Relaxed structures from a DFT study of one Pd atom on free-standing graphene with a six-atom hole (one ring) whose 6 rim atoms are replaced by N

They can include metastable forms and reference structures, such as a clean host or a free molecule. Learned potentials proposed many of the starting structures, and made any amorphous part.

A slab (C60N6Pd, net moment 1 μB), relaxed in r2SCAN+rVV10:
67
Lattice="14.7285 0 0 -7.3642 12.7552 0 0 0 14" pbc="T T F"
Pd 0.401 0.697 0.016
C 3.601 0.722 0.018
C 6.114 0.695 0.019
C 8.597 0.695 0.019
C 11.115 0.722 0.019
N 2.434 1.418 0.018
C 4.868 1.4 0.019
C 7.354 1.401 0.019
C 9.84 1.396 0.019
N 12.278 1.399 0.019
C 12.28 2.748 0.019
N 0.009 2.818 0.017
C 2.445 2.782 0.018
C 4.891 2.818 0.02
C 7.358 2.821 0.02
C 9.829 2.812 0.02
C -1.178 3.481 0.018
C 1.185 3.51 0.017
C 3.659 3.523 0.019
C 6.124 3.53 0.02
C 8.589 3.528 0.02
C 11.06 3.513 0.02
C -1.224 4.917 0.019
C 1.22 4.932 0.018
C 3.671 4.948 0.019
C 8.587 4.948 0.021
C 11.048 4.937 0.02
C 6.131 4.95 0.02
C -2.458 5.644 0.02
C -0.007 5.646 0.019
C 2.448 5.655 0.019
C 4.9 5.665 0.02
C 7.356 5.661 0.021
C 9.815 5.659 0.021
C -2.466 7.071 0.02
C -0.008 7.07 0.02
C 2.454 7.077 0.019
C 4.907 7.085 0.02
C 7.356 7.089 0.021
C 9.808 7.083 0.021
C -3.699 7.794 0.02
C -1.239 7.784 0.02
C 1.219 7.786 0.019
C 3.68 7.793 0.019
C 6.135 7.809 0.02
C 8.576 7.808 0.021
C -3.714 9.221 0.02
C -1.241 9.203 0.02
C 1.223 9.202 0.019
C 3.693 9.219 0.019
C 6.189 9.24 0.02
C 8.518 9.243 0.02
C -2.482 9.92 0.02
C -0.011 9.912 0.02
C 2.459 9.917 0.019
N 7.351 9.91 0.02
C -4.935 9.988 0.02
C 4.906 9.981 0.019
N -4.93 11.334 0.019
C -2.49 11.336 0.019
C -0.009 11.331 0.019
C 2.472 11.332 0.019
N 4.904 11.323 0.019
C -3.763 12.01 0.019
C -1.25 12.038 0.019
C 1.228 12.036 0.019
C 3.744 12 0.019

A slab (C60N6Pd, net moment 1.2 μB), relaxed in r2SCAN+rVV10:
67
Lattice="14.7285 0 0 -7.3642 12.7552 0 0 0 14" pbc="T T F"
C 3.613 0.746 6.995
C 6.124 0.714 6.998
C 8.595 0.714 6.999
C 11.087 0.733 7
N 2.452 1.425 6.995
C 4.881 1.419 6.997
C 7.358 1.422 6.999
C 9.833 1.418 7
N 12.272 1.409 7
N 0.001 2.828 6.998
C 2.451 2.766 6.997
C 4.895 2.835 6.998
C 7.362 2.841 7
C 9.83 2.834 7
C 12.29 2.764 7
C -1.166 3.502 7
C 1.169 3.502 6.998
C 3.662 3.534 6.998
C 11.068 3.527 7
C 6.131 3.551 6.999
C 8.594 3.55 7
C -1.22 4.937 7
C 1.221 4.936 6.999
C 3.676 4.96 6.999
C 6.136 4.969 7
C 8.592 4.97 7.001
C 11.055 4.953 7
C -2.45 5.663 7
C 0.001 5.657 7
C 2.451 5.666 7
C 4.904 5.681 7
C 7.363 5.685 7
C 9.823 5.679 7.001
C -2.458 7.087 7
C 0.002 7.085 7
C 2.46 7.09 7
C 4.913 7.105 7
C 7.363 7.112 7
C 9.814 7.105 7
C -3.689 7.811 6.999
C -1.228 7.799 7
C 1.227 7.799 7.001
C 3.69 7.813 7
C 6.141 7.832 7
C 8.583 7.835 6.999
C -3.701 9.235 6.998
C -1.231 9.219 6.999
C 1.232 9.219 7
C 3.704 9.241 7
C 6.193 9.265 7
C 8.529 9.273 6.998
C -2.47 9.935 6.998
C -0.002 9.928 6.999
C 2.464 9.933 7
N 7.36 9.946 6.998
C -4.916 10.005 6.997
C 4.922 9.997 7
N -4.91 11.346 6.994
C -0.004 11.348 6.998
C -2.481 11.352 6.996
C 2.471 11.35 6.999
N 4.905 11.357 7.001
C -3.751 12.025 6.995
C 3.722 12.033 7
C -1.242 12.055 6.998
C 1.23 12.057 6.999
Pd 6.549 12.741 7.006
